Relaxed structures from a DFT study of the reaction SiH3* + H* → SiH2* + H2(g) (elimination from an adsorbed fragment; the group's H leaves with the other site's H, and its Si atom bonds to that site) at two neighbouring top atoms (Si-SiH3 and Si-H) on otherwise H-covered 4H-SiC(0001)

They can include metastable forms, forms that only their symmetry keeps from distorting, and reference structures, such as a clean host or a free molecule. Many lattices were held, and may come from another functional. Learned potentials proposed many of the starting structures, and made any amorphous part.

A slab (48 C, 26 H and 49 Si atoms), relaxed in r2SCAN+rVV10 with the first 36 atoms held:
123
Lattice="10.6518 0 0 -5.3259 9.2247 0 0 0 27.5" pbc="T T F"
H 1.775 0 6
H 7.101 0 6
H -0.888 1.538 6
H 4.438 1.538 6
H 1.775 3.075 6
H 7.101 3.075 6
H -0.888 4.612 6
H 4.438 4.612 6
H -3.551 6.15 6
H 1.775 6.15 6
H -0.888 7.687 6
H 4.438 7.687 6
C 1.775 0 7.08
C 7.101 0 7.08
C -0.888 1.538 7.08
C 4.438 1.538 7.08
C 1.775 3.075 7.08
C 7.101 3.075 7.08
C -0.888 4.612 7.08
C 4.438 4.612 7.08
C -3.551 6.15 7.08
C 1.775 6.15 7.08
C -0.888 7.687 7.08
C 4.438 7.687 7.08
Si 3.551 0 7.707
Si 8.877 0 7.707
Si 0.888 1.538 7.707
Si 6.213 1.538 7.707
Si -1.775 3.075 7.707
Si 3.551 3.075 7.707
Si 0.888 4.612 7.707
Si 6.213 4.612 7.707
Si -1.775 6.15 7.707
Si 3.551 6.15 7.707
Si -4.438 7.687 7.707
Si 0.888 7.687 7.707
C 3.55 0.001 9.588
C 8.877 0 9.588
C 0.888 1.538 9.589
C 6.213 1.538 9.588
C -1.774 3.075 9.588
C 3.55 3.075 9.589
C 0.888 4.612 9.589
C 6.213 4.612 9.588
C 3.55 6.149 9.588
C -1.775 6.15 9.588
C -4.439 7.687 9.588
C 0.887 7.687 9.588
Si 0.001 0.001 10.223
Si 5.326 0 10.221
Si 2.663 1.538 10.225
Si 7.989 1.538 10.221
Si 0.001 3.075 10.225
Si 5.325 3.075 10.223
Si -2.663 4.612 10.22
Si 2.662 4.612 10.224
Si 0.001 6.149 10.223
Si 5.325 6.15 10.221
Si -2.663 7.688 10.221
Si 2.663 7.687 10.221
C 0.001 0.002 12.113
C 5.325 0 12.11
C 2.662 1.538 12.116
C 7.989 1.538 12.11
C 0.001 3.075 12.116
C 5.324 3.075 12.113
C -2.662 4.612 12.109
C 2.662 4.611 12.116
C 0.001 6.148 12.113
C 5.325 6.149 12.109
C -2.663 7.688 12.109
C 2.663 7.686 12.11
Si 3.551 0 12.739
Si 8.876 -0.001 12.736
Si 0.889 1.539 12.749
Si 6.214 1.538 12.736
Si -1.775 3.075 12.739
Si 3.548 3.075 12.748
Si 0.889 4.61 12.748
Si 6.215 4.612 12.735
Si 3.55 6.149 12.739
Si -1.776 6.151 12.735
Si 0.887 7.688 12.736
Si 6.212 7.686 12.735
C 3.55 0.001 14.625
C 0.888 1.536 14.639
C 6.217 1.537 14.619
C -1.775 3.075 14.625
C 3.552 3.076 14.638
C 0.887 4.613 14.638
C 6.218 4.612 14.617
C 3.55 6.149 14.625
C -1.777 6.154 14.617
C 0.886 7.69 14.619
C 6.211 7.684 14.617
C 3.549 9.222 14.619
Si 7.101 0 15.238
Si 4.446 1.535 15.241
Si 9.758 1.532 15.241
Si 7.101 3.075 15.239
Si -0.895 4.619 15.24
Si 4.447 4.616 15.24
Si -3.55 6.149 15.236
Si 1.773 6.157 15.241
Si -0.888 7.687 15.239
Si 4.438 7.688 15.239
Si -3.553 9.215 15.24
Si 1.776 3.075 15.299
H 7.101 0 16.729
H 4.472 1.527 16.73
H 9.737 1.513 16.73
H 7.096 3.076 16.73
H -0.922 4.642 16.728
H 4.481 4.628 16.728
H -3.551 6.15 16.727
H 1.768 6.185 16.73
H -0.885 7.683 16.73
H 4.442 7.692 16.73
H -3.558 9.179 16.728
Si 1.776 3.076 17.687
H 2.403 1.841 18.212
H 0.393 3.151 18.212
H 2.533 4.236 18.212

A slab (48 C, 26 H and 49 Si atoms), relaxed in r2SCAN+rVV10 with the first 36 atoms held:
123
Lattice="10.6518 0 0 -5.3259 9.2247 0 0 0 27.5" pbc="T T F"
H 1.775 0 6
H 7.101 0 6
H -0.888 1.538 6
H 4.438 1.538 6
H 1.775 3.075 6
H 7.101 3.075 6
H -0.888 4.612 6
H 4.438 4.612 6
H -3.551 6.15 6
H 1.775 6.15 6
H -0.888 7.687 6
H 4.438 7.687 6
C 1.775 0 7.08
C 7.101 0 7.08
C -0.888 1.538 7.08
C 4.438 1.538 7.08
C 1.775 3.075 7.08
C 7.101 3.075 7.08
C -0.888 4.612 7.08
C 4.438 4.612 7.08
C -3.551 6.15 7.08
C 1.775 6.15 7.08
C -0.888 7.687 7.08
C 4.438 7.687 7.08
Si 3.551 0 7.707
Si 8.877 0 7.707
Si 0.888 1.538 7.707
Si 6.213 1.538 7.707
Si -1.775 3.075 7.707
Si 3.551 3.075 7.707
Si 0.888 4.612 7.707
Si 6.213 4.612 7.707
Si -1.775 6.15 7.707
Si 3.551 6.15 7.707
Si -4.438 7.687 7.707
Si 0.888 7.687 7.707
C 3.55 0.001 9.588
C 8.877 0 9.588
C 0.888 1.538 9.589
C 6.213 1.538 9.588
C -1.774 3.075 9.588
C 3.55 3.075 9.589
C 0.888 4.612 9.588
C 6.213 4.612 9.588
C -1.775 6.15 9.588
C 3.55 6.149 9.588
C -4.438 7.688 9.588
C 0.887 7.687 9.588
Si 0.001 0.001 10.223
Si 5.326 0 10.221
Si 2.662 1.538 10.224
Si 7.989 1.538 10.221
Si 0.001 3.075 10.224
Si 5.325 3.075 10.223
Si -2.663 4.612 10.221
Si 2.663 4.612 10.224
Si 0.001 6.149 10.223
Si 5.326 6.15 10.221
Si -2.663 7.687 10.221
Si 2.663 7.687 10.221
C 0.001 0.002 12.114
C 5.326 0 12.109
C 2.662 1.538 12.116
C 7.989 1.538 12.109
C 0.001 3.075 12.115
C 5.324 3.075 12.113
C -2.663 4.612 12.109
C 2.663 4.611 12.115
C 0.001 6.148 12.114
C 5.326 6.15 12.11
C -2.663 7.687 12.11
C 2.663 7.687 12.11
Si 3.551 0 12.738
Si 8.877 0 12.737
Si 0.889 1.54 12.749
Si 6.214 1.537 12.737
Si -1.776 3.075 12.737
Si 3.548 3.075 12.749
Si 0.89 4.61 12.748
Si 6.214 4.612 12.737
Si -1.775 6.15 12.737
Si 3.551 6.15 12.737
Si -4.438 7.687 12.737
Si 0.888 7.688 12.737
C 0.887 1.537 14.638
C 6.216 1.537 14.62
C -1.776 3.075 14.62
C 3.552 3.075 14.638
C 0.888 4.613 14.638
C 6.216 4.613 14.62
C -1.776 6.152 14.621
C 3.552 6.151 14.62
C 0.887 7.69 14.62
C 6.213 7.686 14.621
C -1.775 9.224 14.62
C 3.55 9.223 14.62
Si 7.101 0 15.239
Si 4.444 1.533 15.239
Si 9.758 1.536 15.24
Si 7.101 3.075 15.239
Si -0.893 4.614 15.24
Si 4.443 4.617 15.24
Si -3.55 6.15 15.24
Si 1.777 6.157 15.239
Si -0.887 7.687 15.239
Si 4.439 7.688 15.239
Si -3.549 9.219 15.24
Si 1.776 3.075 15.299
H 7.101 0 16.73
H 4.458 1.508 16.729
H 9.73 1.536 16.73
H 7.1 3.075 16.73
H -0.92 4.613 16.729
H 4.457 4.641 16.729
H -3.55 6.15 16.731
H 1.791 6.181 16.728
H -0.886 7.686 16.73
H 4.439 7.69 16.73
H -3.535 9.197 16.73
Si 1.778 3.078 17.692
H 1.069 1.888 18.22
H 3.166 3.063 18.214
H 1.101 4.289 18.213

A slab (48 C, 26 H and 49 Si atoms), relaxed in r2SCAN+rVV10 with the first 36 atoms held:
123
Lattice="10.6518 0 0 -5.3259 9.2247 0 0 0 27.5" pbc="T T F"
H 1.775 0 6
H 7.101 0 6
H -0.888 1.538 6
H 4.438 1.538 6
H 1.775 3.075 6
H 7.101 3.075 6
H -0.888 4.612 6
H 4.438 4.612 6
H -3.551 6.15 6
H 1.775 6.15 6
H -0.888 7.687 6
H 4.438 7.687 6
C 1.775 0 7.08
C 7.101 0 7.08
C -0.888 1.538 7.08
C 4.438 1.538 7.08
C 1.775 3.075 7.08
C 7.101 3.075 7.08
C -0.888 4.612 7.08
C 4.438 4.612 7.08
C -3.551 6.15 7.08
C 1.775 6.15 7.08
C -0.888 7.687 7.08
C 4.438 7.687 7.08
Si 3.551 0 7.707
Si 8.877 0 7.707
Si 0.888 1.538 7.707
Si 6.213 1.538 7.707
Si -1.775 3.075 7.707
Si 3.551 3.075 7.707
Si 0.888 4.612 7.707
Si 6.213 4.612 7.707
Si -1.775 6.15 7.707
Si 3.551 6.15 7.707
Si -4.438 7.687 7.707
Si 0.888 7.687 7.707
C 0.886 1.538 9.588
C 6.213 1.537 9.587
C -1.777 3.078 9.584
C 3.55 3.076 9.588
C 0.89 4.615 9.586
C 6.211 4.616 9.59
C 3.552 6.149 9.593
C -1.774 6.151 9.592
C -4.436 7.685 9.587
C 0.886 7.684 9.59
C -1.776 9.223 9.588
C 3.549 9.221 9.585
Si 2.665 1.537 10.219
Si 7.991 1.537 10.214
Si -0.001 3.082 10.215
Si 5.326 3.077 10.222
Si -2.666 4.616 10.222
Si 2.662 4.612 10.228
Si 0.002 6.145 10.233
Si 5.327 6.155 10.232
Si -2.664 7.687 10.229
Si 2.66 7.684 10.222
Si 0 9.222 10.222
Si 5.325 9.217 10.215
C 2.662 1.537 12.105
C 7.995 1.537 12.098
C -0.004 3.085 12.097
C 5.326 3.077 12.111
C 2.663 4.611 12.124
C 7.983 4.618 12.109
C 0.004 6.138 12.133
C 5.329 6.161 12.134
C -2.662 7.688 12.124
C 2.657 7.681 12.11
C 0 9.222 12.111
C 5.322 9.213 12.097
Si 3.549 0.002 12.743
Si 0.872 1.537 12.692
Si 6.222 1.537 12.721
Si -1.778 3.082 12.722
Si 3.549 3.072 12.743
Si 6.212 4.616 12.746
Si 0.886 7.683 12.747
Si 3.548 9.217 12.722
Si 0.895 4.595 12.774
Si -1.776 6.147 12.751
Si 3.55 6.152 12.752
Si -4.43 7.704 12.775
C 0.844 1.537 14.53
C 3.558 0.01 14.628
C 6.237 1.537 14.594
C 3.558 3.064 14.628
C 8.869 3.086 14.599
C 6.211 4.619 14.634
C -1.773 6.147 14.638
C 3.552 6.152 14.638
C 0.884 7.679 14.634
C 3.543 9.212 14.599
C 0.905 4.58 14.7
C -4.421 7.719 14.701
Si 4.48 1.537 15.217
Si 9.738 1.536 15.18
Si 7.105 3.075 15.229
Si 4.434 4.608 15.249
Si -0.892 7.691 15.249
Si 1.779 9.223 15.229
Si 1.784 0.097 15.289
Si 1.784 2.978 15.289
Si -0.893 4.601 15.262
Si 1.78 6.147 15.272
Si -3.545 6.151 15.272
Si 4.433 7.697 15.263
H 7.111 0.019 16.72
H 4.561 1.537 16.698
H 9.692 1.536 16.661
H 7.111 3.054 16.72
H 4.427 4.603 16.742
H -0.901 7.695 16.742
H -0.941 4.584 16.752
H -3.53 6.113 16.762
H 1.794 6.181 16.763
H 4.384 7.715 16.753
Si 1.851 1.538 17.265
H 0.602 1.537 18.059
H 2.956 1.539 18.256
H -3.6 7.601 19.312
H -3.862 8.287 19.436

A slab (48 C, 24 H and 49 Si atoms), relaxed in r2SCAN+rVV10 with the first 36 atoms held:
121
Lattice="10.6518 0 0 -5.3259 9.2247 0 0 0 27.5" pbc="T T F"
H 1.775 0 6
H 7.101 0 6
H -0.888 1.538 6
H 4.438 1.538 6
H 1.775 3.075 6
H 7.101 3.075 6
H -0.888 4.612 6
H 4.438 4.612 6
H -3.551 6.15 6
H 1.775 6.15 6
H -0.888 7.687 6
H 4.438 7.687 6
C 1.775 0 7.08
C 7.101 0 7.08
C -0.888 1.538 7.08
C 4.438 1.538 7.08
C 1.775 3.075 7.08
C 7.101 3.075 7.08
C -0.888 4.612 7.08
C 4.438 4.612 7.08
C -3.551 6.15 7.08
C 1.775 6.15 7.08
C -0.888 7.687 7.08
C 4.438 7.687 7.08
Si 3.551 0 7.707
Si 8.877 0 7.707
Si 0.888 1.538 7.707
Si 6.213 1.538 7.707
Si -1.775 3.075 7.707
Si 3.551 3.075 7.707
Si 0.888 4.612 7.707
Si 6.213 4.612 7.707
Si -1.775 6.15 7.707
Si 3.551 6.15 7.707
Si -4.438 7.687 7.707
Si 0.888 7.687 7.707
C 0.887 1.538 9.587
C 6.213 1.538 9.587
C -1.777 3.078 9.584
C 3.55 3.077 9.588
C 0.89 4.615 9.587
C 6.212 4.616 9.59
C 3.552 6.149 9.592
C -1.774 6.151 9.592
C -4.436 7.685 9.587
C 0.885 7.684 9.59
C -1.775 9.223 9.588
C 3.55 9.221 9.584
Si 2.666 1.538 10.218
Si 7.991 1.537 10.214
Si -0.001 3.082 10.215
Si 5.326 3.077 10.222
Si -2.666 4.616 10.221
Si 2.662 4.613 10.229
Si 0.001 6.145 10.232
Si 5.328 6.155 10.233
Si -2.664 7.687 10.229
Si 2.66 7.684 10.221
Si 0 9.223 10.221
Si 5.326 9.217 10.214
C 2.662 1.538 12.104
C 7.995 1.537 12.097
C -0.004 3.086 12.097
C 5.326 3.078 12.111
C 2.664 4.612 12.124
C 7.984 4.618 12.109
C 0.004 6.138 12.133
C 5.33 6.162 12.134
C -2.662 7.688 12.124
C 2.658 7.681 12.109
C 0 9.222 12.111
C 5.323 9.214 12.097
Si 3.549 0.003 12.742
Si 0.872 1.537 12.691
Si 6.222 1.537 12.721
Si -1.778 3.082 12.722
Si 3.549 3.073 12.742
Si 6.212 4.617 12.747
Si 0.886 7.683 12.746
Si 3.548 9.217 12.721
Si 0.896 4.595 12.774
Si -1.775 6.147 12.751
Si 3.55 6.152 12.752
Si -4.43 7.704 12.774
C 0.844 1.538 14.529
C 3.559 0.011 14.627
C 6.238 1.538 14.594
C -1.783 3.087 14.599
C 3.558 3.064 14.627
C 6.211 4.62 14.634
C -1.773 6.147 14.638
C 3.553 6.153 14.638
C 0.885 7.68 14.633
C 3.543 9.213 14.598
C 0.905 4.58 14.7
C -4.421 7.72 14.7
Si 4.48 1.538 15.216
Si 9.738 1.537 15.18
Si 7.105 3.077 15.229
Si 4.434 4.608 15.249
Si -0.892 7.692 15.248
Si 1.779 9.224 15.228
Si 1.784 0.097 15.288
Si 1.784 2.977 15.289
Si -0.893 4.602 15.262
Si 1.781 6.148 15.272
Si -3.545 6.152 15.272
Si 4.433 7.698 15.261
H 7.11 0.02 16.719
H 4.563 1.538 16.698
H 9.692 1.537 16.66
H 7.111 3.055 16.72
H 4.426 4.603 16.742
H -0.899 7.696 16.741
H -0.941 4.584 16.752
H -3.53 6.118 16.763
H 1.794 6.184 16.763
H 4.385 7.717 16.752
Si 1.851 1.536 17.266
H 0.603 1.536 18.059
H 2.959 1.532 18.253
